Relaxed structures from a DFT study of cyclo[CH(SiCl2)CHCHCHCH] adsorbed on Si-terminated C49-TiSi2(021) (axes a < c < b)

They can include metastable forms and reference structures, such as a clean host or a free molecule. Learned potentials proposed many of the starting structures, and made any amorphous part.

A slab (C5Cl2H5Si61Ti30), relaxed in rev-vdW-DF2 with the first 50 atoms held:
103
Lattice="11.7086 0 0 -1.6479 11.592 0 0 0 25" pbc="T T F"
Si 1.822 2.099 6
Si 10.859 4.418 6
Si 8.188 6.736 6
Si 5.517 9.055 6
Si 2.845 11.373 6
Si 8.806 2.053 6.371
Si 6.135 4.371 6.371
Si 3.464 6.689 6.371
Si 0.793 9.008 6.371
Si 9.83 11.326 6.371
Ti 7.108 0.096 7.026
Ti 4.437 2.414 7.026
Ti 1.766 4.732 7.026
Ti -0.906 7.051 7.026
Ti 8.132 9.369 7.026
Ti 11.299 2.226 7.299
Ti 8.627 4.544 7.299
Ti 5.956 6.863 7.299
Ti 3.285 9.181 7.299
Ti 0.614 11.499 7.299
Si 9.6 0.269 7.954
Si 6.929 2.587 7.954
Si 4.258 4.906 7.954
Si 1.586 7.224 7.954
Si -1.085 9.543 7.954
Si 4.876 0.222 8.325
Si 2.205 2.541 8.325
Si -0.466 4.859 8.325
Si 8.571 7.177 8.325
Si 5.9 9.496 8.325
Si 0.732 0.844 9.162
Si 9.77 3.162 9.162
Si 7.098 5.481 9.162
Si 4.427 7.799 9.162
Si 1.756 10.117 9.162
Si 7.717 0.797 9.533
Si 5.045 3.115 9.533
Si 2.374 5.434 9.533
Si -0.297 7.752 9.533
Si 8.74 10.07 9.533
Ti 3.347 1.158 10.188
Ti 0.676 3.477 10.188
Ti 9.713 5.795 10.188
Ti 7.042 8.114 10.188
Ti 4.371 10.432 10.188
Ti 10.209 0.97 10.46
Ti 7.538 3.289 10.46
Ti 4.866 5.607 10.46
Ti 2.195 7.926 10.46
Ti -0.476 10.244 10.46
Si 5.841 1.333 11.137
Si 3.182 3.66 11.125
Si 0.5 5.972 11.105
Si 9.542 8.302 11.125
Si 6.864 10.607 11.137
Si 1.15 1.315 11.52
Si 10.173 3.627 11.516
Si 7.507 5.96 11.52
Si 4.843 8.272 11.512
Si 2.165 10.596 11.512
Si 8.704 1.934 12.326
Si 6.033 4.27 12.333
Si 9.745 11.211 12.333
Si 3.378 6.596 12.352
Si 0.713 8.909 12.352
Si 3.925 1.842 12.786
Si 1.282 4.129 12.788
Si 10.273 6.487 12.788
Si 7.637 8.782 12.786
Si 4.952 11.101 12.83
Ti 5.899 6.826 13.345
Ti 3.249 9.14 13.29
Ti 0.585 11.438 13.345
Ti 11.257 2.164 13.356
Ti 8.573 4.494 13.356
Ti 1.103 6.668 13.531
Ti 6.45 2.057 13.618
Ti 3.769 4.394 13.602
Ti 10.186 8.987 13.602
Ti 7.495 11.312 13.618
Si -0.569 4.74 14.222
Si 4.744 0.137 14.314
Si 2.134 2.428 14.343
Si 8.47 7.091 14.343
Si 5.834 9.353 14.314
Si 8.864 2.119 14.644
Si 6.186 4.48 14.655
Si 9.931 11.392 14.655
Si 3.433 6.816 14.782
Si 0.923 8.995 14.782
Si 0.712 6.216 16.141
C 3.335 7.386 16.707
C 1.501 8.978 16.707
C 3.83 8.774 16.906
C 2.805 9.663 16.906
C 1.831 7.507 17.019
H 4.883 9.03 17.023
H 2.911 10.742 17.023
Cl 1.361 4.441 17.109
Cl 10.572 6.609 17.109
H 3.853 6.602 17.279
H 0.652 9.381 17.279
H 1.668 7.318 18.099

A slab (C5Cl2H5Si61Ti30), relaxed in rev-vdW-DF2 with the first 50 atoms held:
103
Lattice="11.7086 0 0 -1.6479 11.592 0 0 0 25" pbc="T T F"
Si 1.822 2.099 6
Si 10.859 4.418 6
Si 8.188 6.736 6
Si 5.517 9.055 6
Si 2.845 11.373 6
Si 8.806 2.053 6.371
Si 6.135 4.371 6.371
Si 3.464 6.689 6.371
Si 0.793 9.008 6.371
Si 9.83 11.326 6.371
Ti 7.108 0.096 7.026
Ti 4.437 2.414 7.026
Ti 1.766 4.732 7.026
Ti -0.906 7.051 7.026
Ti 8.132 9.369 7.026
Ti 11.299 2.226 7.299
Ti 8.627 4.544 7.299
Ti 5.956 6.863 7.299
Ti 3.285 9.181 7.299
Ti 0.614 11.499 7.299
Si 9.6 0.269 7.954
Si 6.929 2.587 7.954
Si 4.258 4.906 7.954
Si 1.586 7.224 7.954
Si -1.085 9.543 7.954
Si 4.876 0.222 8.325
Si 2.205 2.541 8.325
Si -0.466 4.859 8.325
Si 8.571 7.177 8.325
Si 5.9 9.496 8.325
Si 0.732 0.844 9.162
Si 9.77 3.162 9.162
Si 7.098 5.481 9.162
Si 4.427 7.799 9.162
Si 1.756 10.117 9.162
Si 7.717 0.797 9.533
Si 5.045 3.115 9.533
Si 2.374 5.434 9.533
Si -0.297 7.752 9.533
Si 8.74 10.07 9.533
Ti 3.347 1.158 10.188
Ti 0.676 3.477 10.188
Ti 9.713 5.795 10.188
Ti 7.042 8.114 10.188
Ti 4.371 10.432 10.188
Ti 10.209 0.97 10.46
Ti 7.538 3.289 10.46
Ti 4.866 5.607 10.46
Ti 2.195 7.926 10.46
Ti -0.476 10.244 10.46
Si 5.844 1.339 11.125
Si 3.169 3.668 11.126
Si 0.514 5.981 11.146
Si 6.862 10.619 11.139
Si 9.545 8.288 11.15
Si 1.153 1.328 11.512
Si 10.186 3.634 11.506
Si 7.5 5.919 11.473
Si 4.804 8.25 11.478
Si 2.156 10.593 11.506
Si 8.709 1.939 12.313
Si 6.029 4.24 12.306
Si 0.685 8.882 12.313
Si 9.746 11.222 12.317
Si 3.377 6.588 12.371
Si 3.919 1.855 12.771
Si 1.26 4.143 12.818
Si 10.345 6.443 12.858
Si 7.631 8.802 12.851
Si 4.927 11.118 12.865
Ti 5.912 6.785 13.235
Ti 11.255 2.175 13.327
Ti 8.582 4.466 13.307
Ti 3.205 9.133 13.293
Ti 0.573 11.452 13.343
Ti 6.455 2.054 13.607
Ti 3.782 4.385 13.599
Ti 10.165 9.016 13.597
Ti 7.504 11.345 13.571
Ti 1.182 6.676 13.658
Si 8.388 6.969 14.231
Si 5.703 9.295 14.25
Si 4.711 0.191 14.328
Si 2.148 2.447 14.361
Si -0.523 4.742 14.387
Si 8.886 2.151 14.628
Si 6.212 4.489 14.62
Si 0.882 9.095 14.624
Si 9.91 11.43 14.631
Si 3.714 6.763 14.807
C 5.735 9.418 16.219
Si 7.583 7.207 16.415
C 4.451 7.385 16.598
C 4.329 9.737 16.626
H 6.499 10.113 16.593
H 3.945 10.754 16.714
C 5.883 7.976 16.768
C 3.626 8.601 16.862
H 2.574 8.56 17.145
H 4.262 6.529 17.265
Cl 7.655 5.391 17.445
Cl 8.86 8.495 17.477
H 5.983 8.093 17.873

A slab (C5Cl2H5Si61Ti30), relaxed in rev-vdW-DF2 with the first 50 atoms held:
103
Lattice="11.7086 0 0 -1.6479 11.592 0 0 0 25" pbc="T T F"
Si 1.822 2.099 6
Si 10.859 4.418 6
Si 8.188 6.736 6
Si 5.517 9.055 6
Si 2.845 11.373 6
Si 8.806 2.053 6.371
Si 6.135 4.371 6.371
Si 3.464 6.689 6.371
Si 0.793 9.008 6.371
Si 9.83 11.326 6.371
Ti 7.108 0.096 7.026
Ti 4.437 2.414 7.026
Ti 1.766 4.732 7.026
Ti -0.906 7.051 7.026
Ti 8.132 9.369 7.026
Ti 11.299 2.226 7.299
Ti 8.627 4.544 7.299
Ti 5.956 6.863 7.299
Ti 3.285 9.181 7.299
Ti 0.614 11.499 7.299
Si 9.6 0.269 7.954
Si 6.929 2.587 7.954
Si 4.258 4.906 7.954
Si 1.586 7.224 7.954
Si -1.085 9.543 7.954
Si 4.876 0.222 8.325
Si 2.205 2.541 8.325
Si -0.466 4.859 8.325
Si 8.571 7.177 8.325
Si 5.9 9.496 8.325
Si 0.732 0.844 9.162
Si 9.77 3.162 9.162
Si 7.098 5.481 9.162
Si 4.427 7.799 9.162
Si 1.756 10.117 9.162
Si 7.717 0.797 9.533
Si 5.045 3.115 9.533
Si 2.374 5.434 9.533
Si -0.297 7.752 9.533
Si 8.74 10.07 9.533
Ti 3.347 1.158 10.188
Ti 0.676 3.477 10.188
Ti 9.713 5.795 10.188
Ti 7.042 8.114 10.188
Ti 4.371 10.432 10.188
Ti 10.209 0.97 10.46
Ti 7.538 3.289 10.46
Ti 4.866 5.607 10.46
Ti 2.195 7.926 10.46
Ti -0.476 10.244 10.46
Si 5.853 1.339 11.141
Si 3.162 3.668 11.138
Si 0.503 5.972 11.132
Si 9.53 8.298 11.124
Si 6.874 10.612 11.134
Si 1.113 1.291 11.482
Si 10.173 3.635 11.505
Si 7.515 5.964 11.509
Si 4.84 8.266 11.504
Si 2.138 10.55 11.475
Si 8.701 1.94 12.316
Si 6.048 4.27 12.316
Si 3.368 6.567 12.313
Si 0.686 8.875 12.326
Si 9.716 11.204 12.319
Si 3.96 1.85 12.799
Si 10.282 6.489 12.762
Si 7.621 8.782 12.812
Si 4.989 11.086 12.844
Si 1.247 4.15 12.878
Ti 11.229 2.168 13.316
Ti 8.584 4.5 13.336
Ti 5.912 6.816 13.332
Ti 3.242 9.097 13.307
Ti 0.545 11.429 13.3
Ti 6.479 2.073 13.599
Ti 3.809 4.372 13.578
Ti 1.115 6.686 13.616
Ti 10.156 9.001 13.602
Ti 7.494 11.329 13.632
Si 4.68 0.005 14.19
Si 2.038 2.287 14.277
Si -0.633 4.829 14.324
Si 8.499 7.081 14.356
Si 5.834 9.377 14.379
Si 8.911 2.162 14.626
Si 6.219 4.494 14.628
Si 3.545 6.783 14.626
Si 0.89 9.123 14.641
Si 9.961 11.418 14.635
C 2.516 2.765 16.198
H 3.11 3.686 16.265
Si 4.566 0.571 16.43
H 0.481 3.732 16.403
C 1.091 2.837 16.522
C 3.036 1.553 16.997
C 0.683 1.619 17.115
Cl 6.203 1.723 17.066
C 1.776 0.807 17.321
H 11.362 1.369 17.367
Cl 2.946 10.457 17.624
H 0.115 11.409 17.773
H 3.421 1.964 17.963

A slab (C5Cl2H5Si61Ti30), relaxed in rev-vdW-DF2 with the first 50 atoms held:
103
Lattice="11.7086 0 0 -1.6479 11.592 0 0 0 25" pbc="T T F"
Si 1.822 2.099 6
Si 10.859 4.418 6
Si 8.188 6.736 6
Si 5.517 9.055 6
Si 2.845 11.373 6
Si 8.806 2.053 6.371
Si 6.135 4.371 6.371
Si 3.464 6.689 6.371
Si 0.793 9.008 6.371
Si 9.83 11.326 6.371
Ti 7.108 0.096 7.026
Ti 4.437 2.414 7.026
Ti 1.766 4.732 7.026
Ti -0.906 7.051 7.026
Ti 8.132 9.369 7.026
Ti 11.299 2.226 7.299
Ti 8.627 4.544 7.299
Ti 5.956 6.863 7.299
Ti 3.285 9.181 7.299
Ti 0.614 11.499 7.299
Si 9.6 0.269 7.954
Si 6.929 2.587 7.954
Si 4.258 4.906 7.954
Si 1.586 7.224 7.954
Si -1.085 9.543 7.954
Si 4.876 0.222 8.325
Si 2.205 2.541 8.325
Si -0.466 4.859 8.325
Si 8.571 7.177 8.325
Si 5.9 9.496 8.325
Si 0.732 0.844 9.162
Si 9.77 3.162 9.162
Si 7.098 5.481 9.162
Si 4.427 7.799 9.162
Si 1.756 10.117 9.162
Si 7.717 0.797 9.533
Si 5.045 3.115 9.533
Si 2.374 5.434 9.533
Si -0.297 7.752 9.533
Si 8.74 10.07 9.533
Ti 3.347 1.158 10.188
Ti 0.676 3.477 10.188
Ti 9.713 5.795 10.188
Ti 7.042 8.114 10.188
Ti 4.371 10.432 10.188
Ti 10.209 0.97 10.46
Ti 7.538 3.289 10.46
Ti 4.866 5.607 10.46
Ti 2.195 7.926 10.46
Ti -0.476 10.244 10.46
Si 5.838 1.341 11.146
Si 3.183 3.656 11.133
Si 0.5 5.979 11.104
Si 9.552 8.303 11.149
Si 6.868 10.609 11.135
Si 1.128 1.317 11.493
Si 10.184 3.638 11.512
Si 7.508 5.954 11.513
Si 4.861 8.251 11.472
Si 2.121 10.573 11.5
Si 8.713 1.942 12.326
Si 6.03 4.265 12.326
Si 9.735 11.195 12.331
Si 3.391 6.59 12.354
Si 0.725 8.951 12.567
Si 3.921 1.838 12.824
Si 1.282 4.134 12.761
Si 10.3 6.497 12.781
Si 7.63 8.793 12.788
Si 4.966 11.11 12.794
Ti 3.349 9.129 13.215
Ti 11.26 2.172 13.332
Ti 8.582 4.485 13.334
Ti 5.897 6.827 13.315
Ti 0.539 11.54 13.342
Ti 1.15 6.62 13.532
Ti 6.47 2.068 13.618
Ti 3.773 4.417 13.615
Ti 7.5 11.324 13.619
Ti 10.115 8.98 13.711
Si -0.572 4.744 14.217
Si 8.394 7 14.25
Si 5.827 9.366 14.304
Si 4.836 0.163 14.404
Si 2.109 2.503 14.351
Si 8.887 2.13 14.645
Si 6.184 4.491 14.647
Si 9.934 11.434 14.643
Si 3.434 6.896 14.782
Si 1.733 9.955 14.986
Si 0.675 6.936 16.019
Cl -1.023 8.38 16.253
C 3.426 7.427 16.743
C 2.039 9.414 16.869
C 1.98 7.885 17.05
C 4.239 8.621 17.075
H 5.319 8.594 17.221
C 3.469 9.734 17.153
H 3.72 6.499 17.257
H 3.834 10.745 17.338
Cl 0.126 5.412 17.388
H 1.296 9.959 17.469
H 1.764 7.674 18.115

A slab (C5Cl2H5Si61Ti30), relaxed in rev-vdW-DF2 with the first 50 atoms held:
103
Lattice="11.7086 0 0 -1.6479 11.592 0 0 0 25" pbc="T T F"
Si 1.822 2.099 6
Si 10.859 4.418 6
Si 8.188 6.736 6
Si 5.517 9.055 6
Si 2.845 11.373 6
Si 8.806 2.053 6.371
Si 6.135 4.371 6.371
Si 3.464 6.689 6.371
Si 0.793 9.008 6.371
Si 9.83 11.326 6.371
Ti 7.108 0.096 7.026
Ti 4.437 2.414 7.026
Ti 1.766 4.732 7.026
Ti -0.906 7.051 7.026
Ti 8.132 9.369 7.026
Ti 11.299 2.226 7.299
Ti 8.627 4.544 7.299
Ti 5.956 6.863 7.299
Ti 3.285 9.181 7.299
Ti 0.614 11.499 7.299
Si 9.6 0.269 7.954
Si 6.929 2.587 7.954
Si 4.258 4.906 7.954
Si 1.586 7.224 7.954
Si -1.085 9.543 7.954
Si 4.876 0.222 8.325
Si 2.205 2.541 8.325
Si -0.466 4.859 8.325
Si 8.571 7.177 8.325
Si 5.9 9.496 8.325
Si 0.732 0.844 9.162
Si 9.77 3.162 9.162
Si 7.098 5.481 9.162
Si 4.427 7.799 9.162
Si 1.756 10.117 9.162
Si 7.717 0.797 9.533
Si 5.045 3.115 9.533
Si 2.374 5.434 9.533
Si -0.297 7.752 9.533
Si 8.74 10.07 9.533
Ti 3.347 1.158 10.188
Ti 0.676 3.477 10.188
Ti 9.713 5.795 10.188
Ti 7.042 8.114 10.188
Ti 4.371 10.432 10.188
Ti 10.209 0.97 10.46
Ti 7.538 3.289 10.46
Ti 4.866 5.607 10.46
Ti 2.195 7.926 10.46
Ti -0.476 10.244 10.46
Si 5.849 1.343 11.141
Si 3.181 3.664 11.139
Si 6.872 10.605 11.147
Si 0.511 5.98 11.161
Si 9.528 8.296 11.158
Si 1.147 1.315 11.501
Si 10.159 3.582 11.463
Si 7.482 5.937 11.47
Si 4.822 8.285 11.497
Si 2.173 10.597 11.508
Si 8.691 1.902 12.322
Si 3.345 6.572 12.313
Si 0.7 8.899 12.313
Si 9.731 11.202 12.309
Si 6.035 4.271 12.353
Si 3.939 1.833 12.811
Si 4.952 11.107 12.829
Si 1.298 4.133 12.872
Si 10.293 6.486 12.87
Si 7.62 8.767 12.91
Ti 8.566 4.445 13.198
Ti 5.879 6.827 13.237
Ti 11.252 2.133 13.301
Ti 3.236 9.132 13.336
Ti 0.571 11.464 13.313
Ti 6.457 2.097 13.631
Ti 3.835 4.365 13.634
Ti 10.177 9.02 13.591
Ti 7.485 11.316 13.628
Ti 1.13 6.714 13.662
Si 11.008 4.6 14.175
Si 8.374 6.867 14.32
Si 4.812 0.15 14.374
Si 2.162 2.418 14.382
Si 5.767 9.396 14.368
Si 8.898 2.197 14.636
Si 3.603 6.78 14.617
Si 0.873 9.175 14.614
Si 9.921 11.419 14.622
Si 6.297 4.551 14.761
C 8.129 6.524 16.232
Si 10.876 5.17 16.409
C 6.883 5.583 16.385
H 5.971 6.17 16.599
H 7.87 7.507 16.663
Cl 0.715 6.569 16.776
C 9.248 5.894 17.142
Cl -0.277 3.513 17.544
C 7.246 4.67 17.497
H 9.643 6.674 17.821
H 6.545 3.941 17.91
C 8.511 4.831 17.912
H 8.982 4.255 18.708
